Relaxed structures from a DFT study of these cases:
- H2 adsorbed on amorphous MoO3 with 4.1 OH per nm² (a model of molybdenum's native oxide), carrying the product of Mo(CO)6 → Mo(CO)5* + CO
- the reaction Mo(CO)5* + H2 → Mo(CO)5(H2) (which leaves the surface) on amorphous MoO3 with 4.1 OH per nm² (a model of molybdenum's native oxide), carrying the product of Mo(CO)6 → Mo(CO)5* + CO
- the reaction Mo(CO)5* + H2 → Mo(CO)4(H2)* + CO on amorphous MoO3 with 4.1 OH per nm² (a model of molybdenum's native oxide), carrying the product of Mo(CO)6 → Mo(CO)5* + CO

They can include metastable forms and reference structures, such as a clean host or a free molecule. Learned potentials proposed many of the starting structures, and made any amorphous part.

A slab (C5H8Mo25O80), relaxed in r2SCAN+rVV10 with the first 43 atoms held:
118
Lattice="13 0 0 -6.5 11.2583 0 0 0 30" pbc="T T F"
O -2.151 4.494 6
O -0.95 9.185 7.229
O 8.567 1.091 7.396
Mo -2.117 4.834 7.626
O -1.539 6.527 7.747
O 6.435 5.624 7.984
O 9.152 5.327 8.115
O -0.499 4.087 8.322
O 10.257 3.019 8.43
O 5.813 8.746 8.506
O 2.169 2.164 8.592
O 3.189 4.625 8.637
Mo -1.074 8.255 8.609
O 0.763 7.199 8.722
Mo 8.963 1.84 8.828
O 2.924 8.847 8.979
O 7.749 3.328 9.081
Mo 7.602 5.463 9.164
O -2.623 8.65 9.317
O 4.824 2.537 9.488
Mo 2.947 3.269 9.6
O 0.022 9.267 9.84
O 9.829 0.616 9.915
O -0.38 1.605 9.937
O 7.693 7.056 9.885
Mo 1.635 8.255 9.87
Mo -0.291 3.282 9.985
O -5.095 9.765 10.029
O 7.378 1.193 10.089
Mo 6.277 8.704 10.109
O -2.503 11.09 10.23
Mo 6.331 2.698 10.397
O 1.331 3.843 10.587
O 6.424 4.612 10.554
O -1.199 6.78 10.633
O 5.244 7.024 10.683
O 5.21 9.742 10.908
Mo -3.538 9.984 10.949
O 9.081 5.018 10.977
O -1.529 3.874 11.064
O 2.178 7.141 11.236
O 3.85 4.557 11.278
O 2.118 9.838 11.312
O 3.022 2.057 11.432
Mo 9.028 0.25 11.626
O 9.082 2.443 11.7
Mo 4.908 5.764 11.888
O -2.712 8.586 11.988
O 5.998 2.461 12.06
Mo 9.674 4.036 12.275
Mo -1.515 7.224 12.263
O -4.105 10.903 12.334
O 7.112 8.28 12.38
O 10.323 0.187 12.673
O 0.152 7.74 12.766
O 7.545 0.502 12.878
O -2.137 5.725 12.925
O 0.828 2.005 13.008
Mo 2.733 1.698 13.113
O 6.137 5.129 13.084
O 3.922 6.674 13.075
Mo 1.966 7.144 13.214
O 4.571 0.797 13.464
O 11.087 3.087 13.51
O 8.604 4.382 13.611
Mo 6.243 1.165 13.949
O 3.274 3.1 13.87
O 1.529 5.725 14.01
Mo 7.103 8.38 14.117
Mo -0.524 2.268 14.25
O 2.263 8.39 14.342
O -1.872 7.905 14.48
O 6.548 2.832 14.614
O -4.453 9.138 14.741
O 5.715 9.277 14.712
O 2.249 0.723 14.874
Mo 6.753 4.734 14.887
O 7.188 6.704 14.855
O 11.995 0.748 14.957
H 2.91 9.57 15.104
O 6.388 0.199 15.346
O 0.106 3.262 15.484
O 3.383 10.359 15.503
O 5.312 4.935 15.701
H -1.507 10.728 15.786
H -0.823 4.631 15.924
O -2.364 10.257 15.939
H 8.505 6.799 15.955
O -1.562 5.252 16.122
Mo -2.434 8.267 16.073
O 7.994 4.577 16.213
O -3.623 6.753 16.406
Mo 4.966 10.449 16.382
Mo -4.271 11.021 16.388
O 10.178 2.861 16.601
O -6.011 10.712 16.633
H 2.616 3.695 16.803
H 3.354 3.995 16.77
Mo 9.871 4.535 16.834
O 1.807 7.422 17.045
O -1.156 7.963 17.091
H 10.767 1.43 17.25
O 4.992 9.085 17.35
O -3.878 9.212 17.346
C 2.088 6.421 17.522
O 11.06 0.526 17.553
O 2.636 0.877 17.568
H -4.629 8.706 17.679
C 0.802 3.924 18.514
Mo 2.692 4.717 18.485
O 9.855 4.777 18.49
C 4.589 5.485 18.501
O 5.648 5.92 18.525
O -0.245 3.465 18.551
C 3.387 3.089 19.526
O 3.789 2.225 20.154
C 2.328 5.627 20.213
O 2.112 6.156 21.207

A slab (C5H8Mo25O80), relaxed in r2SCAN+rVV10 with the first 43 atoms held:
118
Lattice="13 0 0 -6.5 11.2583 0 0 0 30" pbc="T T F"
O -2.151 4.494 6
O -0.95 9.185 7.229
O 8.567 1.091 7.396
Mo -2.117 4.834 7.626
O -1.539 6.527 7.747
O 6.435 5.624 7.984
O 9.152 5.327 8.115
O -0.499 4.087 8.322
O 10.257 3.019 8.43
O 5.813 8.746 8.506
O 2.169 2.164 8.592
O 3.189 4.625 8.637
Mo -1.074 8.255 8.609
O 0.763 7.199 8.722
Mo 8.963 1.84 8.828
O 2.924 8.847 8.979
O 7.749 3.328 9.081
Mo 7.602 5.463 9.164
O -2.623 8.65 9.317
O 4.824 2.537 9.488
Mo 2.947 3.269 9.6
O 0.022 9.267 9.84
O 9.829 0.616 9.915
O -0.38 1.605 9.937
O 7.693 7.056 9.885
Mo 1.635 8.255 9.87
Mo -0.291 3.282 9.985
O -5.095 9.765 10.029
O 7.378 1.193 10.089
Mo 6.277 8.704 10.109
O -2.503 11.09 10.23
Mo 6.331 2.698 10.397
O 1.331 3.843 10.587
O 6.424 4.612 10.554
O -1.199 6.78 10.633
O 5.244 7.024 10.683
O 5.21 9.742 10.908
Mo -3.538 9.984 10.949
O 9.081 5.018 10.977
O -1.529 3.874 11.064
O 2.178 7.141 11.236
O 3.85 4.557 11.278
O 2.118 9.838 11.312
O 3.015 2.056 11.422
Mo 9.022 0.252 11.622
O 9.085 2.443 11.692
Mo 4.904 5.762 11.891
O -2.708 8.59 11.994
O 5.998 2.465 12.061
Mo 9.676 4.035 12.272
Mo -1.513 7.226 12.262
O -4.11 10.906 12.328
O 7.162 8.269 12.361
O 10.322 0.192 12.662
O 0.151 7.75 12.768
O 7.541 0.51 12.88
O -2.14 5.728 12.927
O 0.818 2.02 13.01
Mo 2.722 1.703 13.105
O 6.121 5.14 13.108
O 3.894 6.651 13.076
Mo 1.921 7.016 13.209
O 4.569 0.794 13.46
O 11.084 3.083 13.522
O 8.6 4.371 13.603
O 1.413 5.502 13.733
Mo 6.236 1.171 13.948
O 3.286 3.096 13.861
Mo 7.139 8.362 14.095
Mo -0.548 2.219 14.25
O -1.872 7.901 14.493
O 2.162 8.057 14.549
O 6.527 2.842 14.623
O 5.711 9.204 14.655
O 2.22 0.698 14.824
O 7.261 6.697 14.839
O -4.46 9.19 14.759
O 11.947 0.671 14.885
Mo 6.77 4.73 14.904
H 2.879 9.375 15.117
O 6.386 0.209 15.347
O 3.345 10.209 15.409
O 0.057 3.141 15.55
O 5.372 4.972 15.773
H -1.496 10.727 15.787
H -0.788 4.575 15.961
H 8.574 6.781 15.954
O -2.345 10.248 15.957
Mo -2.386 8.264 16.1
O 8.039 4.573 16.203
O -1.514 5.21 16.16
Mo 4.923 10.373 16.307
Mo -4.32 10.94 16.297
O 2.463 4.833 16.369
O -3.569 6.739 16.435
O 10.188 2.833 16.597
O -6.06 10.672 16.592
Mo 9.903 4.508 16.845
C 2.622 3.959 17.085
O -1.078 7.965 17.084
H 10.687 1.36 17.177
O 4.977 9.024 17.291
O -3.86 9.188 17.356
O 10.964 0.447 17.467
O 2.57 0.877 17.469
H -4.591 8.651 17.682
O 6.011 2.627 17.899
C 4.901 2.59 18.177
O 9.879 4.731 18.505
Mo 2.898 2.614 18.617
C 0.858 2.732 18.901
O -0.274 2.848 18.996
C 3.173 4.233 19.741
C 3.17 1.513 20.334
O 3.335 5.166 20.39
O 3.326 0.984 21.334
H 1.72 10.749 21.657
H 1.518 10.152 22.048

A slab (C5H8Mo25O80), relaxed in r2SCAN+rVV10 with the first 43 atoms held:
118
Lattice="13 0 0 -6.5 11.2583 0 0 0 30" pbc="T T F"
O -2.151 4.494 6
O -0.95 9.185 7.229
O 8.567 1.091 7.396
Mo -2.117 4.834 7.626
O -1.539 6.527 7.747
O 6.435 5.624 7.984
O 9.152 5.327 8.115
O -0.499 4.087 8.322
O 10.257 3.019 8.43
O 5.813 8.746 8.506
O 2.169 2.164 8.592
O 3.189 4.625 8.637
Mo -1.074 8.255 8.609
O 0.763 7.199 8.722
Mo 8.963 1.84 8.828
O 2.924 8.847 8.979
O 7.749 3.328 9.081
Mo 7.602 5.463 9.164
O -2.623 8.65 9.317
O 4.824 2.537 9.488
Mo 2.947 3.269 9.6
O 0.022 9.267 9.84
O 9.829 0.616 9.915
O -0.38 1.605 9.937
O 7.693 7.056 9.885
Mo 1.635 8.255 9.87
Mo -0.291 3.282 9.985
O -5.095 9.765 10.029
O 7.378 1.193 10.089
Mo 6.277 8.704 10.109
O -2.503 11.09 10.23
Mo 6.331 2.698 10.397
O 1.331 3.843 10.587
O 6.424 4.612 10.554
O -1.199 6.78 10.633
O 5.244 7.024 10.683
O 5.21 9.742 10.908
Mo -3.538 9.984 10.949
O 9.081 5.018 10.977
O -1.529 3.874 11.064
O 2.178 7.141 11.236
O 3.85 4.557 11.278
O 2.118 9.838 11.312
O 3.016 2.057 11.425
Mo 9.021 0.252 11.622
O 9.085 2.443 11.692
Mo 4.905 5.762 11.89
O -2.71 8.589 11.992
O 5.997 2.464 12.061
Mo 9.677 4.035 12.272
Mo -1.512 7.227 12.261
O -4.11 10.906 12.328
O 7.156 8.265 12.358
O 10.322 0.192 12.661
O 0.153 7.751 12.765
O 7.541 0.511 12.882
O -2.139 5.73 12.928
O 0.818 2.019 13.009
Mo 2.722 1.701 13.107
O 6.12 5.138 13.109
O 3.895 6.651 13.076
Mo 1.921 7.017 13.209
O 4.568 0.793 13.462
O 11.086 3.084 13.522
O 8.602 4.371 13.603
O 1.414 5.504 13.735
Mo 6.235 1.172 13.949
O 3.285 3.092 13.866
Mo 7.132 8.361 14.093
Mo -0.548 2.218 14.249
O -1.863 7.913 14.486
O 2.163 8.06 14.547
O 6.526 2.844 14.623
O -4.465 9.19 14.749
O 5.703 9.201 14.652
O 2.214 0.694 14.827
O 7.256 6.697 14.838
O 11.947 0.668 14.88
Mo 6.767 4.731 14.906
H 2.872 9.384 15.104
O 6.386 0.211 15.348
O 3.338 10.22 15.393
O 0.058 3.136 15.552
O 5.37 4.974 15.778
H -1.502 10.732 15.785
H -0.779 4.566 15.971
H 8.575 6.781 15.954
O -2.349 10.25 15.959
Mo -2.382 8.267 16.094
O 8.038 4.575 16.202
O -1.502 5.206 16.169
Mo 4.912 10.375 16.299
Mo -4.33 10.93 16.297
O 2.458 4.826 16.372
O -3.555 6.73 16.409
O 10.187 2.835 16.596
O -6.071 10.66 16.592
Mo 9.905 4.512 16.84
C 2.62 3.95 17.086
O -1.075 7.967 17.079
H 10.679 1.365 17.169
O 4.947 9.024 17.283
O -3.869 9.173 17.341
O 10.956 0.45 17.457
O 2.559 0.864 17.473
H -4.601 8.626 17.654
O 6.013 2.615 17.884
H 6.716 7.346 18.086
C 4.904 2.576 18.166
H 7.31 6.928 18.263
O 9.869 4.74 18.5
Mo 2.903 2.603 18.615
C 0.865 2.729 18.916
O -0.265 2.85 19.021
C 3.191 4.221 19.736
C 3.179 1.507 20.334
O 3.362 5.154 20.383
O 3.339 0.982 21.335

A slab (C5H6Mo25O80), relaxed in r2SCAN+rVV10 with the first 43 atoms held:
116
Lattice="13 0 0 -6.5 11.2583 0 0 0 30" pbc="T T F"
O -2.151 4.494 6
O -0.95 9.185 7.229
O 8.567 1.091 7.396
Mo -2.117 4.834 7.626
O -1.539 6.527 7.747
O 6.435 5.624 7.984
O 9.152 5.327 8.115
O -0.499 4.087 8.322
O 10.257 3.019 8.43
O 5.813 8.746 8.506
O 2.169 2.164 8.592
O 3.189 4.625 8.637
Mo -1.074 8.255 8.609
O 0.763 7.199 8.722
Mo 8.963 1.84 8.828
O 2.924 8.847 8.979
O 7.749 3.328 9.081
Mo 7.602 5.463 9.164
O -2.623 8.65 9.317
O 4.824 2.537 9.488
Mo 2.947 3.269 9.6
O 0.022 9.267 9.84
O 9.829 0.616 9.915
O -0.38 1.605 9.937
O 7.693 7.056 9.885
Mo 1.635 8.255 9.87
Mo -0.291 3.282 9.985
O -5.095 9.765 10.029
O 7.378 1.193 10.089
Mo 6.277 8.704 10.109
O -2.503 11.09 10.23
Mo 6.331 2.698 10.397
O 1.331 3.843 10.587
O 6.424 4.612 10.554
O -1.199 6.78 10.633
O 5.244 7.024 10.683
O 5.21 9.742 10.908
Mo -3.538 9.984 10.949
O 9.081 5.018 10.977
O -1.529 3.874 11.064
O 2.178 7.141 11.236
O 3.85 4.557 11.278
O 2.118 9.838 11.312
O 3.015 2.057 11.422
Mo 9.022 0.252 11.622
O 9.085 2.443 11.692
Mo 4.904 5.762 11.89
O -2.708 8.59 11.994
O 5.998 2.465 12.061
Mo 9.676 4.035 12.272
Mo -1.513 7.226 12.262
O -4.11 10.906 12.327
O 7.163 8.268 12.36
O 10.322 0.192 12.662
O 0.151 7.75 12.768
O 7.541 0.51 12.881
O -2.14 5.728 12.927
O 0.818 2.02 13.01
Mo 2.721 1.703 13.105
O 6.121 5.139 13.108
O 3.894 6.651 13.076
Mo 1.921 7.015 13.209
O 4.569 0.794 13.46
O 11.084 3.083 13.521
O 8.6 4.371 13.602
O 1.414 5.501 13.733
Mo 6.235 1.171 13.948
O 3.286 3.095 13.862
Mo 7.138 8.362 14.095
Mo -0.549 2.219 14.25
O -1.871 7.902 14.494
O 2.162 8.056 14.549
O 6.527 2.842 14.623
O 5.71 9.205 14.653
O 2.22 0.697 14.823
O 7.259 6.697 14.839
O -4.46 9.188 14.759
O 11.947 0.671 14.885
Mo 6.769 4.729 14.903
H 2.879 9.374 15.116
O 6.386 0.209 15.347
O 3.344 10.209 15.408
O 0.056 3.141 15.549
O 5.37 4.972 15.772
H -1.496 10.727 15.786
H -0.789 4.574 15.961
H 8.572 6.781 15.953
O -2.346 10.247 15.958
Mo -2.387 8.264 16.1
O 8.037 4.572 16.203
O -1.515 5.209 16.159
Mo 4.922 10.373 16.306
Mo -4.321 10.939 16.297
O 2.459 4.835 16.372
O -3.57 6.739 16.433
O 10.186 2.833 16.596
O -6.061 10.672 16.592
Mo 9.902 4.508 16.844
C 2.619 3.961 17.088
O -1.08 7.964 17.085
H 10.685 1.359 17.177
O 4.977 9.023 17.289
O -3.861 9.188 17.356
O 10.963 0.446 17.466
O 2.569 0.877 17.468
H -4.593 8.651 17.681
O 6.008 2.632 17.906
C 4.898 2.594 18.182
O 9.878 4.732 18.504
Mo 2.894 2.614 18.618
C 0.853 2.731 18.9
O -0.279 2.845 18.994
C 3.164 4.232 19.745
C 3.163 1.512 20.335
O 3.322 5.163 20.397
O 3.316 0.983 21.335

A slab (C4H8Mo25O79), relaxed in r2SCAN+rVV10 with the first 43 atoms held:
116
Lattice="13 0 0 -6.5 11.2583 0 0 0 30" pbc="T T F"
O -2.151 4.494 6
O -0.95 9.185 7.229
O 8.567 1.091 7.396
Mo -2.117 4.834 7.626
O -1.539 6.527 7.747
O 6.435 5.624 7.984
O 9.152 5.327 8.115
O -0.499 4.087 8.322
O 10.257 3.019 8.43
O 5.813 8.746 8.506
O 2.169 2.164 8.592
O 3.189 4.625 8.637
Mo -1.074 8.255 8.609
O 0.763 7.199 8.722
Mo 8.963 1.84 8.828
O 2.924 8.847 8.979
O 7.749 3.328 9.081
Mo 7.602 5.463 9.164
O -2.623 8.65 9.317
O 4.824 2.537 9.488
Mo 2.947 3.269 9.6
O 0.022 9.267 9.84
O 9.829 0.616 9.915
O -0.38 1.605 9.937
O 7.693 7.056 9.885
Mo 1.635 8.255 9.87
Mo -0.291 3.282 9.985
O -5.095 9.765 10.029
O 7.378 1.193 10.089
Mo 6.277 8.704 10.109
O -2.503 11.09 10.23
Mo 6.331 2.698 10.397
O 1.331 3.843 10.587
O 6.424 4.612 10.554
O -1.199 6.78 10.633
O 5.244 7.024 10.683
O 5.21 9.742 10.908
Mo -3.538 9.984 10.949
O 9.081 5.018 10.977
O -1.529 3.874 11.064
O 2.178 7.141 11.236
O 3.85 4.557 11.278
O 2.118 9.838 11.312
O 3.016 2.045 11.41
Mo 9.026 0.251 11.626
O 9.087 2.442 11.694
Mo 4.907 5.762 11.889
O -2.706 8.591 11.991
O 5.997 2.461 12.06
Mo 9.672 4.036 12.275
Mo -1.515 7.222 12.262
O -4.109 10.904 12.332
O 7.148 8.277 12.379
O 10.328 0.189 12.665
O 0.151 7.729 12.776
O 7.552 0.514 12.885
O -2.142 5.725 12.924
O 0.826 2.011 13.002
Mo 2.735 1.694 13.092
O 6.122 5.141 13.102
O 3.908 6.667 13.076
Mo 1.947 7.063 13.217
O 4.565 0.797 13.461
O 11.09 3.084 13.516
O 8.596 4.373 13.604
O 3.289 3.101 13.835
O 1.483 5.577 13.857
Mo 6.24 1.172 13.95
Mo 7.117 8.375 14.113
Mo -0.53 2.243 14.244
O -1.887 7.898 14.486
O 2.201 8.188 14.482
O 6.524 2.835 14.623
O 5.7 9.237 14.672
O 2.226 0.71 14.84
O -4.473 9.194 14.776
O 11.978 0.708 14.916
Mo 6.751 4.739 14.905
O 7.221 6.709 14.861
H 2.889 9.475 15.104
O 6.381 0.199 15.344
O 3.355 10.294 15.439
O 0.097 3.202 15.511
O 5.336 4.947 15.762
H -1.492 10.718 15.774
H -0.819 4.601 15.927
O -2.345 10.243 15.948
H 8.544 6.796 15.978
O -1.556 5.225 16.116
Mo -2.396 8.259 16.096
O 8.026 4.57 16.21
H 3.188 3.295 16.302
Mo 4.934 10.415 16.337
Mo -4.307 10.946 16.309
H 2.408 3.364 16.446
O -3.591 6.752 16.443
O 10.198 2.831 16.597
O -6.045 10.688 16.617
Mo 9.881 4.504 16.835
O -1.086 7.958 17.075
H 10.705 1.396 17.197
O 4.972 9.057 17.308
O -3.853 9.2 17.366
O 10.999 0.489 17.502
O 2.614 0.89 17.474
H -4.584 8.668 17.7
O 6.222 2.472 17.798
C 5.086 2.544 17.923
Mo 3.077 2.796 18.216
O 9.87 4.739 18.494
C 1.083 3.171 18.569
C 3.482 4.691 18.672
O -0.012 3.423 18.767
O 3.73 5.784 18.919
C 3.328 2.284 20.122
O 3.478 2.018 21.226

A slab (C4H8Mo25O79, net moment 1.3 μB), relaxed in r2SCAN+rVV10 with the first 43 atoms held:
116
Lattice="13 0 0 -6.5 11.2583 0 0 0 30" pbc="T T F"
O -2.151 4.494 6
O -0.95 9.185 7.229
O 8.567 1.091 7.396
Mo -2.117 4.834 7.626
O -1.539 6.527 7.747
O 6.435 5.624 7.984
O 9.152 5.327 8.115
O -0.499 4.087 8.322
O 10.257 3.019 8.43
O 5.813 8.746 8.506
O 2.169 2.164 8.592
O 3.189 4.625 8.637
Mo -1.074 8.255 8.609
O 0.763 7.199 8.722
Mo 8.963 1.84 8.828
O 2.924 8.847 8.979
O 7.749 3.328 9.081
Mo 7.602 5.463 9.164
O -2.623 8.65 9.317
O 4.824 2.537 9.488
Mo 2.947 3.269 9.6
O 0.022 9.267 9.84
O 9.829 0.616 9.915
O -0.38 1.605 9.937
O 7.693 7.056 9.885
Mo 1.635 8.255 9.87
Mo -0.291 3.282 9.985
O -5.095 9.765 10.029
O 7.378 1.193 10.089
Mo 6.277 8.704 10.109
O -2.503 11.09 10.23
Mo 6.331 2.698 10.397
O 1.331 3.843 10.587
O 6.424 4.612 10.554
O -1.199 6.78 10.633
O 5.244 7.024 10.683
O 5.21 9.742 10.908
Mo -3.538 9.984 10.949
O 9.081 5.018 10.977
O -1.529 3.874 11.064
O 2.178 7.141 11.236
O 3.85 4.557 11.278
O 2.118 9.838 11.312
O 3.022 2.051 11.413
Mo 9.029 0.25 11.628
O 9.096 2.443 11.691
Mo 4.904 5.765 11.893
O -2.704 8.595 11.99
O 5.994 2.45 12.057
Mo 9.673 4.037 12.273
Mo -1.513 7.222 12.262
O -4.108 10.9 12.339
O 7.167 8.284 12.399
O 10.334 0.187 12.665
O 0.15 7.73 12.774
O 7.566 0.52 12.888
O -2.139 5.724 12.926
O 0.82 1.948 13.008
Mo 2.746 1.681 13.084
O 6.115 5.158 13.091
O 3.897 6.674 13.086
Mo 1.952 7.062 13.218
O 4.541 0.817 13.475
O 11.1 3.07 13.519
O 8.587 4.369 13.596
O 3.227 3.099 13.859
O 1.47 5.578 13.851
Mo 6.243 1.168 13.955
Mo 7.125 8.377 14.132
Mo -0.53 2.214 14.243
O -1.893 7.909 14.497
O 2.182 8.187 14.492
O 6.542 2.794 14.632
O 5.701 9.246 14.682
O -4.471 9.2 14.806
O 2.228 0.692 14.883
O 11.973 0.683 14.934
Mo 6.763 4.751 14.907
O 7.225 6.719 14.891
H 2.843 9.443 15.11
O 6.356 0.154 15.329
O 0.125 3.179 15.493
O 3.321 10.259 15.456
H -1.506 10.709 15.734
O 5.349 4.901 15.778
H -0.845 4.608 15.852
H 8.548 6.79 16.01
O -2.352 10.245 15.983
O -1.586 5.216 16.058
Mo -2.401 8.252 16.109
O 8.086 4.523 16.219
H 3.164 3.323 16.276
Mo 4.907 10.399 16.319
Mo -4.302 10.953 16.344
H 2.383 3.392 16.421
O -3.59 6.767 16.48
O 10.276 2.786 16.631
O -6.024 10.679 16.632
Mo 9.887 4.457 16.835
O -1.088 7.955 17.09
H 10.743 1.401 17.189
O 4.984 9.047 17.303
O -3.86 9.212 17.391
O 11.015 0.473 17.492
O 2.616 0.897 17.531
H -4.599 8.674 17.698
O 6.191 2.408 17.784
C 5.063 2.535 17.902
Mo 3.057 2.84 18.193
C 1.048 3.182 18.51
O 9.881 4.73 18.492
C 3.459 4.774 18.579
O -0.054 3.4 18.695
O 3.7 5.871 18.788
C 3.353 2.424 20.137
O 3.537 2.228 21.247

A slab (C5H8Mo25O80), relaxed in r2SCAN+rVV10 with the first 43 atoms held:
118
Lattice="13 0 0 -6.5 11.2583 0 0 0 30" pbc="T T F"
O -2.151 4.494 6
O -0.95 9.185 7.229
O 8.567 1.091 7.396
Mo -2.117 4.834 7.626
O -1.539 6.527 7.747
O 6.435 5.624 7.984
O 9.152 5.327 8.115
O -0.499 4.087 8.322
O 10.257 3.019 8.43
O 5.813 8.746 8.506
O 2.169 2.164 8.592
O 3.189 4.625 8.637
Mo -1.074 8.255 8.609
O 0.763 7.199 8.722
Mo 8.963 1.84 8.828
O 2.924 8.847 8.979
O 7.749 3.328 9.081
Mo 7.602 5.463 9.164
O -2.623 8.65 9.317
O 4.824 2.537 9.488
Mo 2.947 3.269 9.6
O 0.022 9.267 9.84
O 9.829 0.616 9.915
O -0.38 1.605 9.937
O 7.693 7.056 9.885
Mo 1.635 8.255 9.87
Mo -0.291 3.282 9.985
O -5.095 9.765 10.029
O 7.378 1.193 10.089
Mo 6.277 8.704 10.109
O -2.503 11.09 10.23
Mo 6.331 2.698 10.397
O 1.331 3.843 10.587
O 6.424 4.612 10.554
O -1.199 6.78 10.633
O 5.244 7.024 10.683
O 5.21 9.742 10.908
Mo -3.538 9.984 10.949
O 9.081 5.018 10.977
O -1.529 3.874 11.064
O 2.178 7.141 11.236
O 3.85 4.557 11.278
O 2.118 9.838 11.312
O 3.015 2.057 11.422
Mo 9.021 0.252 11.622
O 9.083 2.443 11.693
Mo 4.905 5.762 11.891
O -2.709 8.59 11.993
O 5.998 2.465 12.061
Mo 9.675 4.034 12.272
Mo -1.512 7.226 12.261
O -4.11 10.906 12.327
O 7.162 8.267 12.361
O 10.321 0.193 12.662
O 0.152 7.75 12.768
O 7.54 0.51 12.881
O -2.138 5.73 12.927
O 0.816 2.021 13.006
Mo 2.72 1.704 13.105
O 6.119 5.139 13.11
O 3.895 6.651 13.076
Mo 1.921 7.016 13.21
O 4.568 0.797 13.462
O 11.083 3.082 13.521
O 8.601 4.373 13.603
O 1.415 5.503 13.736
Mo 6.235 1.172 13.949
O 3.282 3.096 13.862
Mo 7.136 8.363 14.096
Mo -0.549 2.22 14.248
O -1.875 7.905 14.487
O 2.163 8.059 14.548
O 6.528 2.843 14.625
O 5.708 9.208 14.651
O 2.213 0.699 14.821
O 7.254 6.698 14.842
O -4.461 9.188 14.76
O 11.947 0.672 14.886
Mo 6.766 4.731 14.907
H 2.877 9.378 15.114
O 6.385 0.21 15.348
O 3.342 10.214 15.406
O 0.056 3.144 15.546
O 5.367 4.969 15.776
H -1.497 10.731 15.785
O -2.348 10.251 15.948
H -0.789 4.576 15.953
H 8.572 6.785 15.953
O -1.514 5.214 16.149
Mo -2.388 8.269 16.093
O 8.037 4.575 16.205
Mo 4.919 10.375 16.305
Mo -4.324 10.94 16.295
O 2.437 4.838 16.401
O -3.569 6.743 16.43
O 10.189 2.837 16.6
O -6.063 10.673 16.594
Mo 9.905 4.514 16.843
C 2.582 3.963 17.118
O -1.077 7.975 17.074
H 10.686 1.361 17.182
O 4.973 9.023 17.285
O -3.858 9.192 17.355
O 10.959 0.445 17.467
O 2.567 0.878 17.467
H -4.588 8.653 17.684
O 5.971 2.687 17.986
C 4.857 2.627 18.243
H 0.186 5.965 18.388
O 9.89 4.743 18.501
Mo 2.845 2.603 18.642
C 0.797 2.656 18.89
O -0.34 2.722 18.971
H 0.303 5.716 19.079
C 3.05 4.212 19.796
C 3.109 1.486 20.348
O 3.166 5.137 20.465
O 3.26 0.946 21.343

A slab (C5H8Mo25O80), relaxed in r2SCAN+rVV10 with the first 43 atoms held:
118
Lattice="13 0 0 -6.5 11.2583 0 0 0 30" pbc="T T F"
O -2.151 4.494 6
O -0.95 9.185 7.229
O 8.567 1.091 7.396
Mo -2.117 4.834 7.626
O -1.539 6.527 7.747
O 6.435 5.624 7.984
O 9.152 5.327 8.115
O -0.499 4.087 8.322
O 10.257 3.019 8.43
O 5.813 8.746 8.506
O 2.169 2.164 8.592
O 3.189 4.625 8.637
Mo -1.074 8.255 8.609
O 0.763 7.199 8.722
Mo 8.963 1.84 8.828
O 2.924 8.847 8.979
O 7.749 3.328 9.081
Mo 7.602 5.463 9.164
O -2.623 8.65 9.317
O 4.824 2.537 9.488
Mo 2.947 3.269 9.6
O 0.022 9.267 9.84
O 9.829 0.616 9.915
O -0.38 1.605 9.937
O 7.693 7.056 9.885
Mo 1.635 8.255 9.87
Mo -0.291 3.282 9.985
O -5.095 9.765 10.029
O 7.378 1.193 10.089
Mo 6.277 8.704 10.109
O -2.503 11.09 10.23
Mo 6.331 2.698 10.397
O 1.331 3.843 10.587
O 6.424 4.612 10.554
O -1.199 6.78 10.633
O 5.244 7.024 10.683
O 5.21 9.742 10.908
Mo -3.538 9.984 10.949
O 9.081 5.018 10.977
O -1.529 3.874 11.064
O 2.178 7.141 11.236
O 3.85 4.557 11.278
O 2.118 9.838 11.312
O 3.016 2.056 11.421
Mo 9.021 0.252 11.623
O 9.084 2.443 11.693
Mo 4.904 5.763 11.891
O -2.71 8.588 11.992
O 5.998 2.464 12.061
Mo 9.676 4.035 12.272
Mo -1.514 7.224 12.262
O -4.109 10.906 12.328
O 7.161 8.27 12.362
O 10.321 0.192 12.663
O 0.15 7.751 12.767
O 7.54 0.509 12.882
O -2.137 5.725 12.925
O 0.817 2.025 13.005
Mo 2.721 1.704 13.104
O 6.122 5.14 13.108
O 3.894 6.651 13.076
Mo 1.92 7.019 13.209
O 4.569 0.796 13.465
O 11.083 3.08 13.521
O 8.601 4.373 13.603
O 1.413 5.506 13.736
O 3.286 3.097 13.86
Mo 6.236 1.172 13.951
Mo 7.137 8.364 14.097
Mo -0.547 2.221 14.248
O -1.876 7.893 14.484
O 2.164 8.063 14.546
O 6.529 2.845 14.622
O 5.711 9.209 14.657
O 2.21 0.702 14.82
O 7.257 6.699 14.84
O -4.46 9.188 14.763
O 11.952 0.672 14.887
Mo 6.77 4.731 14.903
H 2.882 9.379 15.118
O 6.39 0.216 15.354
O 3.346 10.213 15.414
O 0.057 3.147 15.545
O 5.371 4.973 15.772
H -1.493 10.732 15.805
O -2.349 10.248 15.924
H -0.789 4.579 15.958
H 8.572 6.786 15.959
Mo -2.386 8.268 16.09
O 8.038 4.577 16.203
O -1.515 5.215 16.158
Mo 4.926 10.377 16.309
Mo -4.317 10.943 16.294
O 2.458 4.843 16.369
O -3.57 6.745 16.436
O 10.188 2.837 16.598
O -6.056 10.676 16.598
Mo 9.903 4.513 16.845
C 2.618 3.967 17.083
O -1.074 7.977 17.07
H 10.69 1.364 17.18
O 4.981 9.028 17.293
O -3.848 9.198 17.358
O 10.967 0.451 17.469
O 2.583 0.881 17.462
H -4.575 8.662 17.694
O 6.014 2.664 17.916
C 4.902 2.617 18.186
O 9.879 4.737 18.504
Mo 2.896 2.621 18.613
H -1.5 10.741 18.71
H -0.759 10.711 18.65
C 0.854 2.722 18.89
O -0.279 2.831 18.982
C 3.148 4.241 19.741
C 3.171 1.522 20.33
O 3.296 5.174 20.393
O 3.331 0.992 21.329
